Relaxed point defects in KAlP2 (P212121)

Each is one defect in a periodic cell, named by the atoms that it adds and removes. Nearby atoms may have rearranged, and its site needn't be the most stable one. Unless it was free, the lattice is the bulk crystal's, which may come from another functional.

Al in place of one K atom (Al17K15P32, charge +2), relaxed in r2SCAN:
64
Lattice="10.5315 0 0 5.2657 -10.5268 0 0 0 -14.5225" pbc="T T T"
Al 13.642 -10.517 -14.495
Al 8.369 -5.26 -14.45
Al 5.737 -2.555 -14.478
Al 5.704 -7.865 -14.443
Al 11.1 -7.832 -14.424
Al 3.105 -5.22 -14.366
Al 10.952 -2.527 -14.38
P 14.432 -8.707 -13.186
P 9.125 -3.382 -13.193
P 7.56 -1.798 -13.204
P 9.036 -8.694 -13.125
P 7.524 -7.083 -13.134
P 12.887 -7.093 -13.096
P 3.896 -3.286 -13.107
P 2.378 -1.647 -13.048
Al 8.064 -10.204 -11.481
K 6.592 -4.443 -11.486
K 11.876 -9.703 -11.414
K 11.784 -4.439 -11.348
K 9.243 -1.618 -10.494
K 4.146 -7.294 -10.29
K 9.21 -6.946 -10.309
K 4.283 -2.354 -9.965
P 8.03 -9.923 -9.007
P 1.236 -0.961 -8.686
P 13.431 -9.754 -8.572
P 6.565 -5.967 -8.614
P 8.17 -4.426 -8.597
P 6.634 -0.809 -8.6
P 11.801 -6.136 -8.517
P 2.835 -4.602 -8.538
Al 7.298 -7.888 -7.469
Al 4.743 -0.01 -7.445
Al 12.619 -7.966 -7.276
Al 4.709 -5.276 -7.264
Al 9.971 -5.253 -7.279
Al 2.041 -2.743 -7.3
Al 7.377 -2.642 -7.269
Al 9.996 -0.045 -7.324
P 5.584 -8.74 -6.08
P 10.699 -8.736 -6.083
P 9.124 -7.175 -6.146
P 3.888 -1.809 -6.126
P 3.979 -7.184 -6.026
P 5.468 -3.379 -6.03
P 9.209 -1.842 -5.966
P 10.764 -3.45 -5.932
K 6.506 -0.771 -4.265
K 6.525 -6.051 -4.218
K 11.79 -6.095 -4.228
K 1.298 -0.796 -4.218
K 14.467 -8.694 -3.082
K 9.181 -8.648 -3.14
K 3.898 -3.434 -3.08
K 9.181 -3.382 -2.989
P 6.509 -9.656 -1.297
P 10.25 -0.754 -1.25
P 4.941 -0.744 -1.298
P 11.764 -9.684 -1.227
P 4.902 -6.003 -1.183
P 10.248 -6.014 -1.18
P 6.503 -4.452 -1.185
P 11.797 -4.399 -1.094
Al 8.347 -10.477 -0.079

Al in place of one K atom (Al17K15P32, charge -2), relaxed in r2SCAN:
64
Lattice="10.5315 0 0 5.2657 -10.5268 0 0 0 -14.5225" pbc="T T T"
Al 8.241 -10.523 -14.474
Al 11.078 -7.896 -14.515
Al 3.354 -5.326 -14.363
Al 5.719 -2.82 -14.351
Al 11.01 -2.411 -14.422
P 14.535 -8.787 -13.36
P 9.137 -8.639 -13.291
P 7.553 -7.088 -13.316
P 9.182 -3.425 -13.309
P 7.611 -1.858 -13.278
P 12.941 -7.223 -13.242
P 4.334 -3.907 -12.869
P 1.759 -1.173 -12.887
Al 6.818 -9.484 -11.876
K 11.928 -4.447 -11.609
K 11.798 -9.767 -11.518
K 6.911 -4.327 -11.27
K 9.652 -1.146 -10.868
K 4.276 -7.065 -10.561
K 3.806 -1.811 -10.442
K 9.01 -7.228 -10.299
P 13.374 -9.791 -8.586
P 2.835 -4.524 -8.556
P 8.139 -9.801 -8.455
P 11.792 -6.105 -8.543
P 6.539 -0.852 -8.541
P 6.59 -6.077 -8.419
P 8.175 -4.523 -8.447
P 1.299 -0.83 -8.443
Al 12.591 -7.962 -7.285
Al 4.678 -5.275 -7.253
Al 9.937 -0.026 -7.257
Al 7.344 -7.972 -7.196
Al 9.994 -5.311 -7.185
Al 2.07 -2.705 -7.225
Al 7.344 -2.677 -7.246
Al 4.719 -0.047 -7.199
P 5.443 -8.705 -5.961
P 3.876 -7.129 -5.993
P 10.81 -8.745 -5.898
P 9.216 -7.182 -5.908
P 5.502 -3.468 -5.95
P 10.759 -3.45 -5.9
P 3.926 -1.908 -5.944
P 9.168 -1.874 -5.935
K 6.548 -6.082 -4.294
K 1.317 -0.749 -4.345
K 11.855 -6.044 -4.14
K 6.497 -0.943 -4.078
K 14.362 -8.704 -3.086
K 9.246 -8.658 -2.95
K 3.89 -3.42 -3.005
K 9.291 -3.437 -2.975
P 6.558 -9.719 -1.499
P 4.985 -6.067 -1.456
P 10.252 -0.773 -1.486
P 6.561 -4.484 -1.4
P 11.711 -9.849 -1.223
P 10.386 -5.966 -1.213
P 4.868 -0.913 -1.114
P 11.959 -4.366 -0.997
Al 5.778 -7.897 -0.159
Al 8.4 -5.254 -0.076
Al 8.421 -0.09 -0.091

Al in place of one K atom (Al17K15P32, charge +1, atomic moments summing to 0.4 μB), loosely relaxed in r2SCAN:
64
Lattice="10.5315 0 0 5.2657 -10.5268 0 0 0 -14.5225" pbc="T T T"
Al 13.655 -10.514 -14.507
Al 5.724 -7.865 -14.45
Al 8.381 -5.253 -14.475
Al 5.746 -2.569 -14.5
Al 11.068 -7.841 -14.425
Al 3.125 -5.242 -14.408
Al 10.996 -2.534 -14.403
P 14.434 -8.699 -13.201
P 7.548 -7.069 -13.159
P 9.148 -3.381 -13.212
P 3.917 -3.329 -13.154
P 7.574 -1.805 -13.224
P 9.063 -8.687 -13.133
P 12.882 -7.093 -13.12
P 2.374 -1.698 -13.073
Al 7.675 -10.063 -11.487
K 6.6 -4.419 -11.457
K 11.825 -9.715 -11.426
K 11.803 -4.472 -11.392
K 9.308 -1.553 -10.534
K 4.175 -7.33 -10.302
K 9.19 -7.003 -10.301
K 4.139 -2.194 -10.091
P 8.064 -9.866 -8.869
P 13.412 -9.771 -8.565
P 6.576 -6 -8.583
P 2.854 -4.575 -8.554
P 8.172 -4.448 -8.585
P 1.261 -0.912 -8.623
P 6.608 -0.83 -8.587
P 11.817 -6.124 -8.527
Al 7.317 -7.928 -7.429
Al 4.724 -0.018 -7.401
Al 12.614 -7.965 -7.274
Al 4.715 -5.275 -7.264
Al 9.979 -5.266 -7.272
Al 2.059 -2.731 -7.285
Al 7.366 -2.661 -7.267
Al 9.982 -0.041 -7.297
P 9.141 -7.174 -6.105
P 3.902 -1.834 -6.081
P 5.562 -8.735 -6.048
P 10.719 -8.738 -6.048
P 3.963 -7.173 -6.02
P 5.484 -3.406 -5.998
P 9.2 -1.859 -5.964
P 10.768 -3.452 -5.938
K 6.533 -6.062 -4.224
K 11.796 -6.093 -4.218
K 1.3 -0.798 -4.217
K 6.512 -0.785 -4.245
K 14.475 -8.684 -3.064
K 9.193 -8.644 -3.102
K 3.913 -3.428 -3.07
K 9.2 -3.384 -2.986
P 6.53 -9.666 -1.292
P 10.262 -0.755 -1.266
P 4.947 -0.747 -1.3
P 11.773 -9.686 -1.233
P 4.931 -6.018 -1.227
P 10.256 -6.016 -1.208
P 6.519 -4.452 -1.225
P 11.813 -4.411 -1.136
Al 8.361 -10.49 -0.043

Al in place of one K atom (Al17K15P32, charge -1, atomic moments summing to 0.3 μB), loosely relaxed in r2SCAN:
64
Lattice="10.5315 0 0 5.2657 -10.5268 0 0 0 -14.5225" pbc="T T T"
Al 5.779 -7.949 -14.483
Al 11.076 -7.867 -14.507
Al 8.416 -5.271 -14.514
Al 5.745 -2.633 -14.494
Al 11.05 -2.54 -14.491
Al 3.172 -5.291 -14.437
P 9.14 -8.68 -13.305
P 9.193 -3.394 -13.267
P 7.602 -1.838 -13.26
P 14.476 -8.74 -13.201
P 7.596 -7.095 -13.219
P 12.888 -7.14 -13.176
P 3.954 -3.435 -13.154
P 2.354 -1.736 -13.188
Al 7.205 -9.909 -12.045
K 11.751 -9.753 -11.451
K 11.797 -4.52 -11.443
K 6.653 -4.345 -11.373
K 9.664 -1.094 -10.874
K 4.205 -7.329 -10.311
K 9.042 -7.24 -10.278
K 3.854 -1.853 -10.228
P 8.125 -9.785 -8.464
P 13.366 -9.787 -8.543
P 6.582 -6.06 -8.46
P 11.811 -6.095 -8.531
P 2.856 -4.52 -8.546
P 8.161 -4.494 -8.546
P 1.299 -0.827 -8.452
P 6.53 -0.832 -8.51
Al 12.591 -7.943 -7.254
Al 7.357 -2.677 -7.262
Al 7.333 -7.948 -7.207
Al 4.701 -5.263 -7.236
Al 9.975 -5.272 -7.233
Al 2.072 -2.698 -7.215
Al 4.7 -0.013 -7.189
Al 9.95 -0.021 -7.242
P 5.461 -8.697 -5.952
P 3.893 -7.117 -5.976
P 10.775 -8.696 -5.913
P 9.189 -7.127 -5.943
P 5.523 -3.455 -5.934
P 10.755 -3.447 -5.913
P 3.933 -1.898 -5.948
P 9.176 -1.871 -5.941
K 1.303 -0.775 -4.295
K 6.519 -6.099 -4.193
K 11.82 -6.045 -4.185
K 6.543 -0.82 -4.203
K 14.416 -8.681 -3.066
K 9.227 -8.656 -3.028
K 3.935 -3.441 -3.023
K 9.198 -3.426 -3.002
P 6.53 -9.69 -1.444
P 10.262 -0.773 -1.357
P 11.808 -9.74 -1.263
P 4.971 -6.083 -1.263
P 10.286 -6.026 -1.264
P 6.536 -4.495 -1.252
P 4.971 -0.793 -1.297
P 11.858 -4.437 -1.186
Al 8.317 -10.514 -0.106
Al 8.427 -0.02 -0.018

Al in place of one P atom (Al17K16P31, charge +2), relaxed in r2SCAN:
64
Lattice="10.5315 0 0 5.2657 -10.5268 0 0 0 -14.5225" pbc="T T T"
Al 11.063 -7.881 -14.52
Al 8.434 -5.286 -14.496
Al 5.798 -2.606 -14.52
Al 11.066 -2.6 -14.509
Al 8.428 -0.042 -14.508
P 9.215 -8.703 -13.267
P 14.493 -8.692 -13.279
P 12.914 -7.124 -13.253
P 3.955 -3.43 -13.26
P 7.638 -7.131 -13.221
P 9.214 -3.419 -13.237
P 2.381 -1.854 -13.213
P 7.626 -1.853 -13.195
K 6.584 -9.769 -11.575
K 6.583 -4.529 -11.555
K 11.873 -4.484 -11.575
K 11.878 -9.711 -11.509
K 3.96 -7.039 -10.466
K 9.262 -7.048 -10.46
K 4.088 -1.886 -10.406
K 9.217 -1.897 -10.392
P 8.25 -9.826 -8.67
P 11.824 -6.079 -8.575
P 2.877 -4.518 -8.63
P 1.429 -0.871 -8.642
P 8.072 -4.554 -8.516
P 6.712 -0.688 -8.494
P 13.551 -9.618 -8.425
P 6.485 -6.144 -8.407
Al 7.586 -7.994 -7.407
Al 10.101 -0.237 -7.414
Al 9.979 -5.274 -7.271
Al 2.141 -2.716 -7.291
Al 7.384 -2.638 -7.267
Al 4.785 -0.003 -7.258
Al 4.63 -5.164 -7.171
Al 12.572 -7.794 -7.135
Al 5.027 -8.236 -6.651
P 9.204 -7.168 -5.961
P 10.827 -3.465 -5.971
P 5.559 -3.371 -5.953
P 9.28 -1.877 -5.997
P 3.948 -1.844 -6.014
P 10.793 -8.723 -5.897
P 3.677 -6.772 -5.671
K 6.652 -5.959 -4.149
K 11.63 -6.008 -4.076
K 1.393 -0.884 -4.125
K 6.611 -0.817 -4.132
K 3.947 -3.459 -3.031
K 9.223 -3.37 -2.954
K 9.244 -8.675 -2.927
K 14.368 -8.591 -2.831
P 6.576 -9.733 -1.309
P 5.036 -6.03 -1.31
P 10.27 -6.035 -1.263
P 6.601 -4.458 -1.256
P 5 -0.802 -1.315
P 10.271 -0.783 -1.309
P 11.834 -9.758 -1.247
P 11.845 -4.464 -1.249
Al 5.813 -7.869 -0.016
Al 3.181 -5.288 -0.01
Al 3.162 -0.037 -0.013

Al in place of one P atom (Al17K16P31, charge -2), relaxed in r2SCAN:
64
Lattice="10.5315 0 0 5.2657 -10.5268 0 0 0 -14.5225" pbc="T T T"
Al 3.12 -5.265 -14.504
Al 8.347 -5.251 -14.514
P 14.434 -8.701 -13.293
P 12.85 -7.122 -13.26
P 9.13 -3.365 -13.327
P 7.537 -1.816 -13.288
P 9.154 -8.66 -13.23
P 7.575 -7.077 -13.192
P 3.889 -3.399 -13.237
P 2.305 -1.812 -13.219
K 11.743 -9.655 -11.411
K 6.58 -9.539 -11.272
K 11.571 -4.361 -11.276
K 6.564 -4.429 -11.136
K 9.306 -1.487 -10.593
K 3.82 -7.134 -10.42
K 3.927 -1.857 -10.309
K 9.015 -7.075 -10.01
P 8.793 -4.09 -8.926
P 13.447 -9.758 -8.593
P 11.975 -6.138 -8.597
P 2.998 -4.541 -8.63
P 1.378 -0.889 -8.576
P 6.621 -0.84 -8.621
P 8.238 -9.829 -8.526
P 6.143 -6.894 -8.349
Al 7.618 -2.713 -7.491
Al 10.201 -5.085 -7.408
Al 9.993 -0.111 -7.35
Al 2.185 -2.735 -7.296
Al 4.825 -0.051 -7.294
Al 12.727 -7.895 -7.155
Al 4.722 -5.388 -7.215
Al 7.646 -8.152 -6.944
Al 5.196 -8.302 -6.586
P 5.734 -3.51 -6.161
P 9.434 -6.974 -6.067
P 4.108 -1.967 -6.073
P 10.849 -8.716 -5.959
P 9.283 -1.875 -5.921
P 10.922 -3.388 -5.849
P 3.681 -6.819 -5.599
K 1.421 -0.545 -4.541
K 6.672 -6.043 -4.302
K 6.581 -0.877 -4.302
K 11.649 -6.03 -4.107
K 3.884 -3.63 -3.314
K 9.204 -8.658 -3.158
K 14.428 -8.707 -3.077
K 9.226 -3.372 -3.041
P 4.921 -0.78 -1.359
P 10.252 -0.753 -1.352
P 6.551 -9.694 -1.322
P 11.769 -9.73 -1.312
P 4.952 -6.043 -1.301
P 10.203 -6.028 -1.26
P 6.515 -4.461 -1.312
P 11.796 -4.465 -1.245
Al 8.375 -0.013 -0.053
Al 8.377 -10.516 -0.008
Al 5.764 -7.859 -0.004
Al 10.999 -7.88 -0.008
Al 5.706 -2.609 -0.043
Al 11.014 -2.576 -0.02

Al in place of one P atom (Al17K16P31, charge +1, atomic moments summing to 0.4 μB), relaxed in r2SCAN:
64
Lattice="10.5315 0 0 5.2657 -10.5268 0 0 0 -14.5225" pbc="T T T"
Al 11.074 -7.882 -14.518
Al 8.439 -5.284 -14.504
Al 11.073 -2.599 -14.519
Al 8.439 -0.037 -14.518
P 9.222 -8.7 -13.265
P 14.504 -8.695 -13.278
P 3.961 -3.42 -13.255
P 9.223 -3.417 -13.25
P 7.644 -7.127 -13.227
P 12.926 -7.125 -13.241
P 7.637 -1.851 -13.216
P 2.383 -1.847 -13.224
K 6.598 -9.761 -11.529
K 11.872 -9.72 -11.489
K 6.59 -4.501 -11.516
K 11.865 -4.482 -11.537
K 3.969 -7.085 -10.392
K 9.228 -7.077 -10.396
K 4.005 -1.867 -10.351
K 9.205 -1.84 -10.379
P 8.184 -9.78 -8.622
P 11.854 -6.083 -8.582
P 2.894 -4.504 -8.618
P 8.141 -4.493 -8.566
P 1.348 -0.84 -8.589
P 13.476 -9.699 -8.509
P 6.56 -6.072 -8.488
P 6.627 -0.745 -8.518
Al 10.008 -10.515 -7.264
Al 7.542 -7.912 -7.334
Al 10.012 -5.258 -7.286
Al 2.118 -2.694 -7.294
Al 7.359 -2.653 -7.277
Al 9.989 -0.223 -7.316
Al 12.612 -7.857 -7.184
Al 4.691 -5.193 -7.214
Al 5.184 -8.414 -6.373
P 9.248 -7.116 -5.953
P 10.826 -3.464 -5.961
P 5.535 -3.381 -5.958
P 3.935 -1.841 -6.013
P 10.8 -8.71 -5.925
P 9.216 -1.936 -5.943
P 3.727 -6.824 -5.75
K 6.652 -5.938 -4.202
K 1.347 -0.837 -4.211
K 6.588 -0.808 -4.183
K 11.686 -6.016 -4.113
K 3.941 -3.457 -3.059
K 9.259 -8.676 -2.979
K 9.235 -3.388 -2.968
K 14.373 -8.604 -2.883
P 11.843 -9.752 -1.257
P 6.584 -9.729 -1.324
P 5.034 -6.034 -1.313
P 10.281 -6.041 -1.268
P 6.601 -4.461 -1.265
P 5.008 -0.797 -1.32
P 10.281 -0.78 -1.32
P 11.854 -4.469 -1.249
Al 5.819 -7.87 -0.022
Al 3.188 -5.285 -0.001
Al 5.803 -2.607 -0.004
Al 3.168 -0.028 -0.021

Al in place of one P atom (Al17K16P31, charge -1, atomic moments summing to 0.3 μB), relaxed in r2SCAN:
64
Lattice="10.5315 0 0 5.2657 -10.5268 0 0 0 -14.5225" pbc="T T T"
Al 3.112 -5.265 -14.507
Al 8.347 -5.252 -14.516
P 14.428 -8.699 -13.291
P 12.841 -7.122 -13.264
P 9.13 -3.367 -13.321
P 7.534 -1.818 -13.276
P 9.151 -8.663 -13.236
P 7.571 -7.081 -13.201
P 3.884 -3.403 -13.232
P 2.303 -1.814 -13.203
K 11.765 -9.656 -11.409
K 6.586 -9.577 -11.33
K 11.595 -4.357 -11.307
K 6.6 -4.437 -11.235
K 9.304 -1.497 -10.599
K 3.795 -7.091 -10.462
K 4.01 -1.903 -10.311
K 9.044 -7.048 -10.135
P 8.752 -4.1 -8.914
P 8.273 -9.871 -8.568
P 11.936 -6.136 -8.578
P 2.967 -4.553 -8.622
P 1.421 -0.919 -8.61
P 6.701 -0.776 -8.557
P 13.538 -9.701 -8.521
P 6.1 -6.853 -8.4
Al 7.637 -2.698 -7.468
Al 10.149 -5.091 -7.394
Al 2.19 -2.752 -7.283
Al 10.09 -0.177 -7.339
Al 4.852 -0.051 -7.276
Al 4.699 -5.353 -7.205
Al 7.629 -8.126 -7.139
Al 12.691 -7.857 -7.135
Al 5.115 -8.252 -6.721
P 5.741 -3.498 -6.154
P 9.354 -7.027 -6.062
P 4.109 -1.963 -6.073
P 10.833 -8.712 -5.942
P 9.311 -1.867 -5.895
P 10.922 -3.408 -5.844
P 3.688 -6.821 -5.596
K 1.443 -0.627 -4.404
K 6.645 -6.053 -4.262
K 6.586 -0.889 -4.256
K 11.629 -6.037 -4.105
K 3.888 -3.605 -3.272
K 9.23 -8.659 -3.087
K 14.388 -8.68 -3.018
K 9.215 -3.37 -3.01
P 4.912 -0.788 -1.355
P 6.544 -9.691 -1.323
P 11.76 -9.741 -1.304
P 4.947 -6.037 -1.305
P 10.203 -6.024 -1.265
P 6.513 -4.458 -1.308
P 10.246 -0.751 -1.348
P 11.792 -4.458 -1.249
Al 8.371 -10.523 -0.005
Al 5.754 -7.853 -0.008
Al 10.994 -7.88 -0.011
Al 5.702 -2.61 -0.035
Al 11.015 -2.573 -0.014
Al 8.368 -0.017 -0.044

P in place of one K atom (Al16K15P33, charge +2, atomic moments summing to 0.9 μB), relaxed in r2SCAN:
64
Lattice="10.5315 0 0 5.2657 -10.5268 0 0 0 -14.5225" pbc="T T T"
Al 8.414 -5.29 -14.512
Al 11.032 -2.626 -14.504
Al 8.402 -10.514 -14.434
P 14.422 -8.684 -13.585
P 12.946 -7.171 -13.401
P 3.934 -3.403 -13.306
P 9.183 -8.668 -13.165
P 7.614 -7.092 -13.166
P 9.196 -3.435 -13.242
P 2.362 -1.875 -13.206
P 7.614 -1.87 -13.215
K 11.834 -9.73 -11.56
K 11.859 -4.628 -11.586
K 6.582 -4.449 -11.508
K 4.739 -7.7 -10.575
K 9.386 -1.702 -10.468
K 4.099 -1.968 -10.363
K 9.106 -7.144 -10.285
P 7.08 -10.266 -10.195
P 2.852 -4.484 -8.684
P 13.397 -9.679 -8.635
P 11.793 -6.031 -8.612
P 6.571 -5.946 -8.566
P 8.162 -4.399 -8.61
P 6.6 -0.759 -8.622
P 8.053 -9.683 -8.333
P 1.262 -0.697 -8.304
Al 10.099 -10.524 -7.285
Al 12.588 -7.848 -7.335
Al 4.68 -5.191 -7.321
Al 9.983 -5.191 -7.307
Al 2.128 -2.757 -7.287
Al 7.357 -2.609 -7.3
Al 15.078 -10.396 -7.171
Al 7.264 -7.706 -7.194
P 3.935 -1.82 -6.066
P 5.445 -8.573 -5.953
P 10.761 -8.646 -6.018
P 3.87 -7.017 -6.013
P 9.198 -7.048 -6.007
P 5.508 -3.382 -6.006
P 10.774 -3.361 -5.987
P 9.17 -1.802 -5.966
K 6.549 -5.971 -4.204
K 11.794 -6.031 -4.21
K 6.537 -0.806 -4.166
K 1.305 -0.742 -4.22
K 9.187 -8.67 -3.081
K 3.912 -3.403 -3.067
K 14.447 -8.642 -3.01
K 9.229 -3.418 -3.043
P 11.782 -9.755 -1.293
P 6.597 -9.744 -1.288
P 10.245 -6.059 -1.311
P 5.037 -6.033 -1.326
P 6.592 -4.449 -1.297
P 4.934 -0.779 -1.291
P 10.286 -0.803 -1.321
P 11.832 -4.496 -1.237
Al 8.362 -0.146 -0.094
Al 5.901 -7.85 -0.041
Al 10.956 -7.914 -0.018
Al 3.208 -5.253 -0.047
Al 5.791 -2.599 -0.031

P in place of one K atom (Al16K15P33, charge -2), loosely relaxed in r2SCAN:
64
Lattice="10.5315 0 0 5.2657 -10.5268 0 0 0 -14.5225" pbc="T T T"
Al 3.26 -5.284 -14.474
Al 5.823 -2.621 -14.519
Al 3.154 -0.013 -14.469
Al 6.056 -8.017 -14.171
P 14.297 -8.67 -13.716
P 9.384 -8.728 -13.276
P 9.298 -3.381 -13.321
P 7.688 -1.852 -13.268
P 12.85 -7.086 -13.241
P 7.981 -7.014 -13.216
P 3.993 -3.409 -13.204
P 2.388 -1.845 -13.157
P 5.283 -9.165 -12.271
K 12.098 -9.745 -11.512
K 6.703 -4.49 -11.524
K 11.804 -4.548 -11.486
K 9.798 -1.34 -10.778
K 9.045 -7.368 -10.255
K 4.007 -7.131 -10.262
K 3.808 -1.66 -10.337
P 8.14 -4.502 -8.576
P 13.365 -9.784 -8.492
P 6.556 -6.067 -8.478
P 11.805 -6.082 -8.505
P 2.845 -4.495 -8.527
P 6.516 -0.816 -8.495
P 8.087 -9.788 -8.426
P 1.282 -0.832 -8.357
Al 7.346 -2.684 -7.279
Al 7.295 -7.937 -7.195
Al 12.578 -7.943 -7.225
Al 4.694 -5.271 -7.225
Al 9.945 -5.27 -7.241
Al 2.071 -2.701 -7.173
Al 4.676 -0.023 -7.183
Al 9.932 -0.016 -7.186
P 5.449 -8.69 -5.894
P 10.734 -8.689 -5.922
P 3.885 -7.111 -5.936
P 9.155 -7.118 -5.948
P 5.534 -3.471 -5.933
P 10.731 -3.457 -5.913
P 3.941 -1.917 -5.915
P 9.154 -1.89 -5.935
K 11.831 -6.031 -4.275
K 6.559 -0.807 -4.254
K 1.335 -0.781 -4.235
K 6.55 -6.109 -4.101
K 9.216 -8.66 -3.006
K 4.056 -3.499 -2.997
K 9.247 -3.372 -2.984
K 14.538 -8.579 -2.862
P 11.807 -9.792 -1.458
P 10.408 -6.01 -1.437
P 10.362 -0.759 -1.359
P 6.654 -9.692 -1.308
P 11.983 -4.441 -1.304
P 4.962 -0.836 -1.315
P 6.649 -4.481 -1.237
P 5.182 -6.146 -1.043
Al 8.365 -0.121 -0.179
Al 11.112 -7.891 -0.101
Al 8.608 -5.259 -0.075
Al 11.158 -2.566 -0.034

P in place of one K atom (Al16K15P33, charge -4), loosely relaxed in r2SCAN:
64
Lattice="10.5315 0 0 5.2657 -10.5268 0 0 0 -14.5225" pbc="T T T"
Al 11.052 -7.771 -14.388
Al 3.044 -5.423 -14.422
Al 11.086 -2.369 -14.364
Al 2.817 -0.037 -14.299
P 2.656 -2.184 -13.387
P 4.214 -3.71 -13.283
P 9.262 -3.508 -13.271
P 7.709 -1.926 -13.339
P 9.179 -8.728 -13.247
P 7.614 -7.132 -13.217
P 14.992 -9.248 -13.098
P 12.517 -6.816 -12.912
P 0.784 -0.273 -12.771
K 12.05 -9.717 -11.749
K 6.705 -4.298 -11.407
K 11.883 -4.186 -11.356
K 3.481 -0.776 -10.877
K 4.266 -7.187 -10.69
K 9.408 -1.427 -10.57
K 9.256 -7.086 -10.444
P 6.518 -0.762 -8.556
P 13.362 -9.702 -8.542
P 6.589 -6.02 -8.477
P 11.821 -6.013 -8.462
P 2.876 -4.447 -8.51
P 8.17 -4.45 -8.515
P 8.129 -9.687 -8.359
P 1.319 -0.748 -8.364
Al 7.337 -2.607 -7.271
Al 9.988 -10.513 -7.168
Al 15.202 -10.468 -7.23
Al 7.336 -7.852 -7.162
Al 12.593 -7.879 -7.234
Al 4.717 -5.214 -7.232
Al 9.981 -5.223 -7.186
Al 2.112 -2.632 -7.191
P 3.89 -7.048 -5.96
P 9.156 -1.803 -5.964
P 10.793 -8.664 -5.878
P 5.447 -8.624 -5.946
P 9.207 -7.083 -5.889
P 5.555 -3.422 -5.91
P 10.747 -3.368 -5.921
P 3.973 -1.861 -5.883
K 1.344 -0.716 -4.357
K 11.86 -5.985 -4.158
K 6.534 -6.143 -4.125
K 6.595 -0.844 -3.988
K 14.414 -8.657 -2.992
K 9.246 -3.452 -2.943
K 9.323 -8.716 -2.836
K 3.899 -3.345 -2.778
P 6.611 -9.756 -1.552
P 10.312 -0.82 -1.59
P 10.293 -6.063 -1.382
P 6.577 -4.619 -1.356
P 4.953 -6.176 -1.286
P 11.828 -4.448 -1.285
P 5.025 -0.75 -1.163
P 11.898 -9.703 -1.115
Al 5.879 -2.691 -0.071
Al 8.595 -0.104 -0.065
Al 5.846 -8.039 -0.005
Al 8.457 -5.359 -0.029

P in place of one K atom (Al16K15P33, charge +1, atomic moments summing to 0.5 μB), relaxed in r2SCAN:
64
Lattice="10.5315 0 0 5.2657 -10.5268 0 0 0 -14.5225" pbc="T T T"
Al 8.401 -10.522 -14.449
P 14.443 -8.718 -13.473
P 12.929 -7.158 -13.296
P 3.931 -3.446 -13.324
P 9.201 -3.435 -13.269
P 2.365 -1.902 -13.258
P 9.197 -8.663 -13.207
P 7.608 -7.104 -13.197
P 7.623 -1.863 -13.245
K 11.867 -9.706 -11.567
K 11.858 -4.629 -11.582
K 6.595 -4.449 -11.527
K 4.727 -7.701 -10.573
K 9.413 -1.62 -10.534
K 4.081 -1.944 -10.419
K 9.101 -7.162 -10.309
P 7.1 -10.257 -10.199
P 2.853 -4.476 -8.676
P 13.39 -9.678 -8.618
P 11.792 -6.024 -8.596
P 6.57 -5.948 -8.561
P 8.161 -4.399 -8.608
P 6.589 -0.756 -8.618
P 8.052 -9.676 -8.317
P 1.263 -0.69 -8.304
Al 12.586 -7.844 -7.32
Al 4.677 -5.192 -7.312
Al 9.979 -5.189 -7.297
Al 2.129 -2.739 -7.286
Al 7.358 -2.604 -7.301
Al 4.815 -0.002 -7.28
Al 15.087 -10.392 -7.17
Al 7.256 -7.715 -7.186
P 10.752 -8.648 -6.011
P 3.855 -7.003 -5.989
P 9.189 -7.045 -5.996
P 5.517 -3.386 -6
P 10.774 -3.355 -5.986
P 3.936 -1.825 -6.043
P 9.167 -1.796 -5.963
P 5.434 -8.566 -5.945
K 6.549 -5.985 -4.192
K 11.783 -6.032 -4.212
K 6.538 -0.806 -4.158
K 1.306 -0.74 -4.214
K 3.919 -3.413 -3.052
K 9.196 -8.673 -3.045
K 14.445 -8.636 -2.98
K 9.222 -3.407 -3.036
P 6.593 -9.751 -1.289
P 11.792 -9.762 -1.297
P 5.032 -6.053 -1.338
P 10.253 -6.061 -1.324
P 6.579 -4.457 -1.295
P 11.828 -4.493 -1.292
P 4.939 -0.783 -1.291
P 10.287 -0.803 -1.341
Al 3.169 -5.316 -0.056
Al 8.392 -0.094 -0.089
Al 5.842 -7.883 -0.027
Al 11.019 -7.894 -0.012
Al 8.415 -5.301 -0.005
Al 5.787 -2.605 -0.031
Al 11.039 -2.634 -0.024

P in place of one K atom (Al16K15P33, charge -1, atomic moments summing to 0.5 μB), loosely relaxed in r2SCAN:
64
Lattice="10.5315 0 0 5.2657 -10.5268 0 0 0 -14.5225" pbc="T T T"
Al 3.243 -5.294 -14.476
Al 5.831 -2.639 -14.514
Al 3.168 -0.031 -14.47
Al 6.029 -8.012 -14.434
P 14.374 -8.638 -13.619
P 9.292 -3.413 -13.297
P 7.699 -1.862 -13.259
P 9.306 -8.718 -13.242
P 7.824 -7.072 -13.239
P 12.872 -7.099 -13.183
P 3.994 -3.424 -13.218
P 2.392 -1.863 -13.172
P 5.396 -9.133 -12.279
K 11.927 -9.775 -11.474
K 11.82 -4.506 -11.421
K 6.674 -4.441 -11.449
K 9.738 -1.312 -10.739
K 9.026 -7.308 -10.262
K 3.789 -1.684 -10.316
K 4.02 -7.158 -10.182
P 8.158 -4.488 -8.562
P 13.374 -9.78 -8.526
P 6.574 -6.051 -8.463
P 11.818 -6.071 -8.507
P 2.861 -4.485 -8.521
P 6.526 -0.815 -8.509
P 8.108 -9.773 -8.447
P 1.296 -0.817 -8.379
Al 7.359 -2.668 -7.272
Al 7.322 -7.931 -7.199
Al 12.595 -7.936 -7.241
Al 9.966 -5.256 -7.235
Al 4.711 -5.245 -7.218
Al 2.085 -2.684 -7.18
Al 4.691 -0.011 -7.191
Al 9.942 -0.005 -7.206
P 3.896 -7.099 -5.956
P 5.459 -8.678 -5.92
P 10.764 -8.686 -5.924
P 9.184 -7.113 -5.946
P 5.546 -3.446 -5.921
P 10.749 -3.439 -5.911
P 3.952 -1.895 -5.914
P 9.169 -1.87 -5.936
K 11.835 -6.029 -4.258
K 1.323 -0.773 -4.301
K 6.56 -6.086 -4.171
K 6.573 -0.797 -4.225
K 9.259 -8.694 -3.03
K 14.515 -8.638 -2.971
K 4.016 -3.461 -3.012
K 9.241 -3.421 -3.027
P 6.67 -9.768 -1.379
P 10.367 -6.045 -1.361
P 10.358 -0.808 -1.366
P 11.85 -9.776 -1.325
P 6.627 -4.496 -1.256
P 11.95 -4.487 -1.284
P 5.011 -0.82 -1.283
P 5.12 -6.124 -1.169
Al 8.443 -0.132 -0.136
Al 11.087 -7.891 -0.024
Al 8.54 -5.269 -0.047
Al 11.152 -2.612 -0.024
